Relaxed structures: P-3m1 MgCl2(0001) on F-43m InSb(110)

8 cells of MgCl2(0001) on 3 of InSb(110), with [1-100] along [001]; the film is strained by +4.3% and −4.2% in the plane and +0.3% along its normal. The learned potential PET-MAD placed the film on the substrate, for up to three pairs of terminations. DFT then relaxed up to 6 Å on each side of the interface, with the rest of the substrate held and the rest of the film rigid, and the same atoms of each slab alone.

The interface (64 Cl, 30 In, 32 Mg and 30 Sb atoms), relaxed in r2SCAN+rVV10:
156
Lattice="0 6.5275 0 -13.847 0 0 0 0 60.48" pbc="T T F"
Sb -9.231 5.098 7.833
Sb -4.616 5.098 7.833
Sb 0 5.098 7.833
In -11.542 3.734 8.65
In -6.926 3.734 8.65
In -2.311 3.734 8.65
In -13.841 6.472 10.334
In -9.225 6.472 10.334
In -4.609 6.472 10.334
Sb -11.533 1.583 10.428
Sb -6.917 1.583 10.428
Sb -2.302 1.583 10.428
In -11.539 3.264 12.702
In -6.923 3.264 12.702
In -2.308 3.264 12.702
Sb -9.231 4.896 12.702
Sb -4.616 4.896 12.702
Sb 0 4.896 12.702
In -9.231 0 15.01
In -4.616 0 15.01
In 0 0 15.01
Sb -11.539 1.632 15.01
Sb -6.923 1.632 15.01
Sb -2.308 1.632 15.01
In -11.539 3.264 17.318
In -6.923 3.264 17.318
In -2.308 3.264 17.318
Sb -9.231 4.896 17.318
Sb -4.616 4.896 17.318
Sb 0 4.896 17.318
In -9.231 0 19.626
In -4.616 0 19.626
In 0 0 19.626
Sb -11.539 1.632 19.626
Sb -6.923 1.632 19.626
Sb -2.308 1.632 19.626
In -11.539 3.264 21.934
In -6.923 3.264 21.934
In -2.308 3.264 21.934
Sb -9.231 4.896 21.934
Sb -4.616 4.896 21.934
Sb 0 4.896 21.934
In -9.231 0 24.241
In -4.616 0 24.241
In 0 0 24.241
Sb -11.539 1.632 24.241
Sb -6.923 1.632 24.241
Sb -2.308 1.632 24.241
Sb -9.239 4.83 26.509
Sb -4.627 4.832 26.51
Sb -0.009 4.835 26.512
In -11.55 3.191 26.618
In -6.932 3.188 26.619
In -2.316 3.192 26.618
In -9.241 0.446 28.297
In -4.638 0.448 28.299
In -0.011 0.451 28.304
Sb -11.544 1.828 29.102
Sb -6.941 1.837 29.112
Sb -2.327 1.821 29.098
Cl -10.581 0.111 32.446
Cl -3.669 0.12 32.441
Cl -0.2 0.133 32.432
Cl -8.862 3.382 32.44
Cl -5.382 3.389 32.449
Cl -7.126 0.098 32.457
Cl -12.331 3.412 32.472
Cl -1.924 3.42 32.482
Mg -12.318 1.232 33.809
Mg -8.856 1.215 33.816
Mg -5.393 1.219 33.815
Mg -1.932 1.235 33.808
Mg -10.585 4.481 33.828
Mg -7.125 4.47 33.818
Mg -3.665 4.488 33.838
Mg -0.201 4.496 33.854
Cl -10.584 2.311 35.192
Cl -7.126 2.31 35.189
Cl -3.665 2.311 35.196
Cl -0.201 2.311 35.202
Cl -12.313 5.601 35.2
Cl -8.854 5.573 35.197
Cl -5.398 5.58 35.199
Cl -1.935 5.608 35.202
Cl -10.586 0.232 38.28
Cl -7.124 0.232 38.28
Cl -3.663 0.232 38.28
Cl -0.201 0.232 38.28
Cl -12.317 3.496 38.28
Cl -8.855 3.496 38.28
Cl -5.394 3.496 38.28
Cl -1.932 3.496 38.28
Mg -12.317 1.327 39.648
Mg -8.855 1.327 39.648
Mg -5.394 1.327 39.648
Mg -1.932 1.327 39.648
Mg -10.586 4.591 39.648
Mg -7.124 4.591 39.648
Mg -3.663 4.591 39.648
Mg -0.201 4.591 39.648
Cl -10.586 2.422 41.015
Cl -7.125 2.422 41.015
Cl -3.663 2.422 41.015
Cl -0.201 2.422 41.015
Cl -12.317 5.686 41.015
Cl -8.855 5.686 41.015
Cl -5.394 5.686 41.015
Cl -1.932 5.686 41.015
Cl -10.586 0.232 44.143
Cl -7.124 0.232 44.143
Cl -3.663 0.232 44.143
Cl -0.201 0.232 44.143
Cl -12.317 3.496 44.143
Cl -8.855 3.496 44.143
Cl -5.394 3.496 44.143
Cl -1.932 3.496 44.143
Mg -12.317 1.327 45.51
Mg -8.855 1.327 45.51
Mg -5.394 1.327 45.51
Mg -1.932 1.327 45.51
Mg -10.586 4.591 45.51
Mg -7.124 4.591 45.51
Mg -3.663 4.591 45.51
Mg -0.201 4.591 45.51
Cl -10.586 2.422 46.878
Cl -7.125 2.422 46.878
Cl -3.663 2.422 46.878
Cl -0.201 2.422 46.878
Cl -12.317 5.686 46.878
Cl -8.855 5.686 46.878
Cl -5.394 5.686 46.878
Cl -1.932 5.686 46.878
Cl -10.591 0.335 49.941
Cl -7.129 0.335 49.941
Cl -3.667 0.335 49.941
Cl -0.206 0.335 49.941
Cl -12.322 3.598 49.941
Cl -8.86 3.598 49.941
Cl -5.398 3.598 49.941
Cl -1.936 3.598 49.941
Mg -12.323 1.433 51.306
Mg -8.861 1.433 51.306
Mg -5.399 1.433 51.306
Mg -1.938 1.433 51.306
Mg -10.592 4.697 51.306
Mg -7.13 4.697 51.306
Mg -3.669 4.697 51.306
Mg -0.207 4.697 51.306
Cl -10.591 2.529 52.681
Cl -7.129 2.529 52.681
Cl -3.667 2.529 52.681
Cl -0.205 2.529 52.681
Cl -12.322 5.793 52.681
Cl -8.86 5.793 52.681
Cl -5.398 5.793 52.681
Cl -1.936 5.793 52.681

The strained slab of P-3m1 MgCl2(0001) alone (64 Cl and 32 Mg atoms), relaxed in r2SCAN+rVV10:
96
Lattice="0 6.5275 0 -13.847 0 0 0 0 33.6" pbc="T T F"
Cl -10.595 0.113 6.689
Cl -7.132 0.115 6.691
Cl -3.671 0.114 6.69
Cl -0.21 0.113 6.689
Cl -12.326 3.377 6.69
Cl -8.864 3.378 6.69
Cl -5.402 3.379 6.691
Cl -1.94 3.377 6.69
Mg -12.326 1.211 8.066
Mg -8.865 1.211 8.066
Mg -5.402 1.214 8.067
Mg -1.94 1.21 8.068
Mg -10.596 4.475 8.067
Mg -7.134 4.475 8.069
Mg -3.671 4.476 8.067
Mg -0.21 4.475 8.067
Cl -10.595 2.308 9.434
Cl -7.133 2.308 9.435
Cl -3.671 2.306 9.434
Cl -0.209 2.307 9.435
Cl -12.326 5.572 9.434
Cl -8.865 5.571 9.435
Cl -5.401 5.571 9.434
Cl -1.94 5.571 9.435
Cl -10.585 0.227 12.51
Cl -7.124 0.227 12.51
Cl -3.662 0.227 12.51
Cl -0.2 0.227 12.51
Cl -12.316 3.49 12.51
Cl -8.854 3.49 12.51
Cl -5.393 3.49 12.51
Cl -1.931 3.49 12.51
Mg -12.316 1.322 13.878
Mg -8.855 1.322 13.878
Mg -5.393 1.322 13.878
Mg -1.931 1.322 13.878
Mg -10.585 4.585 13.878
Mg -7.124 4.585 13.878
Mg -3.662 4.585 13.878
Mg -0.2 4.585 13.878
Cl -10.586 2.417 15.246
Cl -7.124 2.417 15.246
Cl -3.662 2.417 15.246
Cl -0.2 2.417 15.246
Cl -12.316 5.68 15.246
Cl -8.855 5.68 15.246
Cl -5.393 5.68 15.246
Cl -1.931 5.68 15.246
Cl -10.585 0.227 18.373
Cl -7.124 0.227 18.373
Cl -3.662 0.227 18.373
Cl -0.2 0.227 18.373
Cl -12.316 3.49 18.373
Cl -8.854 3.49 18.373
Cl -5.393 3.49 18.373
Cl -1.931 3.49 18.373
Mg -12.316 1.322 19.741
Mg -8.855 1.322 19.741
Mg -5.393 1.322 19.741
Mg -1.931 1.322 19.741
Mg -10.585 4.585 19.741
Mg -7.124 4.585 19.741
Mg -3.662 4.585 19.741
Mg -0.2 4.585 19.741
Cl -10.586 2.417 21.108
Cl -7.124 2.417 21.108
Cl -3.662 2.417 21.108
Cl -0.2 2.417 21.108
Cl -12.316 5.68 21.108
Cl -8.855 5.68 21.108
Cl -5.393 5.68 21.108
Cl -1.931 5.68 21.108
Cl -10.59 0.329 24.172
Cl -7.128 0.329 24.172
Cl -3.667 0.329 24.172
Cl -0.205 0.329 24.172
Cl -12.321 3.593 24.172
Cl -8.859 3.593 24.172
Cl -5.397 3.593 24.172
Cl -1.936 3.593 24.172
Mg -12.322 1.427 25.536
Mg -8.86 1.427 25.536
Mg -5.399 1.427 25.536
Mg -1.937 1.427 25.536
Mg -10.591 4.691 25.536
Mg -7.13 4.691 25.536
Mg -3.668 4.691 25.536
Mg -0.206 4.691 25.536
Cl -10.59 2.523 26.911
Cl -7.128 2.523 26.911
Cl -3.667 2.523 26.911
Cl -0.205 2.523 26.911
Cl -12.321 5.787 26.911
Cl -8.859 5.787 26.911
Cl -5.397 5.787 26.911
Cl -1.936 5.787 26.911
